Relaxed structures: P-3m1 NiTe2(0001) on Fm-3m Pt(111)

7 cells of NiTe2(0001) on 13 of Pt(111), with [41-50] along [3-41]; the film is strained by −1.5% and −1.5% in the plane and +2.3% along its normal. The learned potential PET-MAD placed the film on the substrate, for up to three pairs of terminations. DFT then relaxed up to 6 Å on each side of the interface, with the rest of the substrate held and the rest of the film rigid, and the same atoms of each slab alone.

The interface (21 Ni, 78 Pt and 42 Te atoms), relaxed in r2SCAN+rVV10:
141
Lattice="-2.7828 9.6397 0 -6.9569 -7.2298 0 0 0 40.96" pbc="T T F"
Pt -6.955 -4.012 6.802
Pt -4.172 -4.012 6.802
Pt -8.346 -1.602 6.802
Pt -5.564 -1.602 6.802
Pt -2.781 -1.602 6.802
Pt -6.955 0.808 6.802
Pt -4.172 0.808 6.802
Pt -1.389 0.808 6.802
Pt -8.346 3.218 6.802
Pt -5.564 3.218 6.802
Pt -2.781 3.218 6.802
Pt -4.172 5.628 6.802
Pt -2.781 8.038 6.802
Pt -6.956 -5.623 9.093
Pt -5.565 -3.213 9.093
Pt -6.956 -0.803 9.093
Pt -4.173 -0.803 9.093
Pt -1.391 -0.803 9.093
Pt -8.347 1.607 9.093
Pt -5.565 1.607 9.093
Pt -2.782 1.607 9.093
Pt -6.956 4.017 9.093
Pt -4.173 4.017 9.093
Pt -1.39 4.017 9.093
Pt -5.565 6.427 9.093
Pt -2.782 6.427 9.093
Pt -5.566 -4.82 11.345
Pt -6.957 -2.41 11.345
Pt -4.174 -2.41 11.345
Pt -8.348 0 11.345
Pt -5.566 0 11.345
Pt -2.783 0 11.345
Pt 0 0 11.345
Pt -6.957 2.41 11.345
Pt -4.174 2.41 11.345
Pt -1.391 2.41 11.345
Pt -5.566 4.82 11.345
Pt -2.783 4.82 11.345
Pt -4.174 7.23 11.345
Pt -6.957 -4 13.593
Pt -4.172 -3.988 13.57
Pt -8.346 -1.595 13.577
Pt -5.555 -1.576 13.579
Pt -2.776 -1.572 13.6
Pt -6.971 0.833 13.58
Pt -4.172 0.83 13.594
Pt -1.393 0.824 13.615
Pt -8.363 3.239 13.598
Pt -5.572 3.236 13.568
Pt -2.779 3.224 13.596
Pt -4.17 5.646 13.569
Pt -2.788 8.059 13.597
Pt -5.574 -3.162 15.826
Pt -6.959 -0.757 15.814
Pt -5.574 1.642 15.827
Pt -6.965 4.06 15.811
Pt -4.175 4.056 15.806
Pt -5.565 6.469 15.814
Pt -2.775 6.473 15.828
Pt -6.968 -5.572 15.887
Pt -4.176 -0.776 15.87
Pt -1.387 -0.761 15.891
Pt -2.789 1.638 15.884
Pt -8.344 1.66 15.869
Pt -1.405 4.067 15.858
Pt -5.582 -4.765 18.128
Pt -6.972 -2.351 18.14
Pt -5.57 0.042 18.148
Pt -8.34 0.057 18.148
Pt -4.175 2.46 18.121
Pt -5.568 4.873 18.084
Pt -4.178 7.285 18.141
Pt -6.944 -7.173 18.195
Pt -4.176 -2.378 18.184
Pt -2.791 0.039 18.191
Pt -6.947 2.48 18.183
Pt -1.412 2.477 18.188
Pt -2.805 4.882 18.164
Te -4.766 -3.824 20.44
Te -6.95 -0.768 20.376
Te -5.398 2.64 20.434
Te -3.723 6.097 20.443
Te -3.129 -0.399 20.691
Te -9.186 2.336 20.691
Te -1.568 2.958 20.694
Ni -5.555 4.839 21.75
Ni -4.978 -1.695 21.902
Ni -7.148 1.378 21.907
Ni -1.76 5.189 21.912
Ni -6.561 -5.147 22.006
Ni -3.364 1.727 22.005
Ni -3.953 8.278 22.001
Te -6.727 -2.941 23.243
Te -2.972 -2.683 23.183
Te -8.908 0.091 23.246
Te -5.195 0.465 23.241
Te -7.295 3.596 23.187
Te -3.611 3.94 23.183
Te -1.38 0.806 23.392
Te -4.729 -3.945 25.941
Te -6.915 -0.846 25.941
Te -3.138 -0.502 25.941
Te -9.101 2.252 25.941
Te -5.325 2.596 25.941
Te -1.548 2.941 25.941
Te -3.735 6.039 25.941
Ni -6.517 -5.207 27.273
Ni -4.927 -1.764 27.273
Ni -7.114 1.334 27.273
Ni -3.337 1.678 27.273
Ni -5.524 4.777 27.273
Ni -1.747 5.121 27.273
Ni -3.933 8.22 27.273
Te -6.716 -3.027 28.604
Te -2.94 -2.682 28.604
Te -8.903 0.072 28.604
Te -5.126 0.416 28.604
Te -1.349 0.76 28.604
Te -7.312 3.514 28.604
Te -3.536 3.859 28.604
Te -4.723 -3.949 31.378
Te -6.91 -0.85 31.378
Te -3.133 -0.506 31.378
Te -9.096 2.248 31.378
Te -5.32 2.593 31.378
Te -1.543 2.937 31.378
Te -3.73 6.035 31.378
Ni -6.51 -5.21 32.691
Ni -4.92 -1.768 32.691
Ni -7.106 1.331 32.691
Ni -3.33 1.675 32.691
Ni -5.516 4.774 32.691
Ni -1.74 5.118 32.691
Ni -3.926 8.216 32.691
Te -6.711 -3.03 34.054
Te -2.934 -2.685 34.054
Te -8.897 0.069 34.054
Te -5.121 0.413 34.054
Te -1.344 0.757 34.054
Te -7.307 3.511 34.054
Te -3.53 3.856 34.054

The strained slab of P-3m1 NiTe2(0001) alone (21 Ni and 42 Te atoms), relaxed in r2SCAN+rVV10:
63
Lattice="-2.7828 9.6397 0 -6.9569 -7.2298 0 0 0 26.88" pbc="T T F"
Te -4.767 -3.876 6.716
Te -6.954 -0.778 6.716
Te -3.177 -0.433 6.716
Te -9.14 2.321 6.716
Te -5.364 2.665 6.716
Te -1.587 3.009 6.716
Te -3.773 6.108 6.716
Ni -6.561 -5.149 8.063
Ni -4.97 -1.706 8.063
Ni -7.157 1.392 8.063
Ni -3.38 1.737 8.063
Ni -5.567 4.835 8.063
Ni -1.79 5.179 8.063
Ni -3.977 8.278 8.063
Te -6.768 -2.978 9.369
Te -2.991 -2.634 9.369
Te -8.954 0.12 9.369
Te -5.178 0.465 9.369
Te -1.401 0.809 9.369
Te -7.364 3.563 9.369
Te -3.588 3.907 9.369
Te -4.747 -3.903 12.109
Te -6.933 -0.804 12.109
Te -3.157 -0.46 12.109
Te -9.12 2.294 12.109
Te -5.343 2.639 12.109
Te -1.567 2.983 12.109
Te -3.753 6.081 12.109
Ni -6.536 -5.165 13.441
Ni -4.946 -1.722 13.441
Ni -7.132 1.376 13.441
Ni -3.356 1.72 13.441
Ni -5.542 4.819 13.441
Ni -1.765 5.163 13.441
Ni -3.952 8.262 13.441
Te -6.735 -2.985 14.772
Te -2.958 -2.64 14.772
Te -8.921 0.114 14.772
Te -5.144 0.458 14.772
Te -1.368 0.802 14.772
Te -7.331 3.557 14.772
Te -3.554 3.901 14.772
Te -4.742 -3.906 17.546
Te -6.928 -0.808 17.546
Te -3.152 -0.464 17.546
Te -9.115 2.291 17.546
Te -5.338 2.635 17.546
Te -1.562 2.979 17.546
Te -3.748 6.078 17.546
Ni -6.528 -5.168 18.859
Ni -4.938 -1.726 18.859
Ni -7.125 1.373 18.859
Ni -3.348 1.717 18.859
Ni -5.535 4.816 18.859
Ni -1.758 5.16 18.859
Ni -3.944 8.258 18.859
Te -6.729 -2.988 20.222
Te -2.953 -2.643 20.222
Te -8.916 0.111 20.222
Te -5.139 0.455 20.222
Te -1.363 0.799 20.222
Te -7.325 3.554 20.222
Te -3.549 3.898 20.222
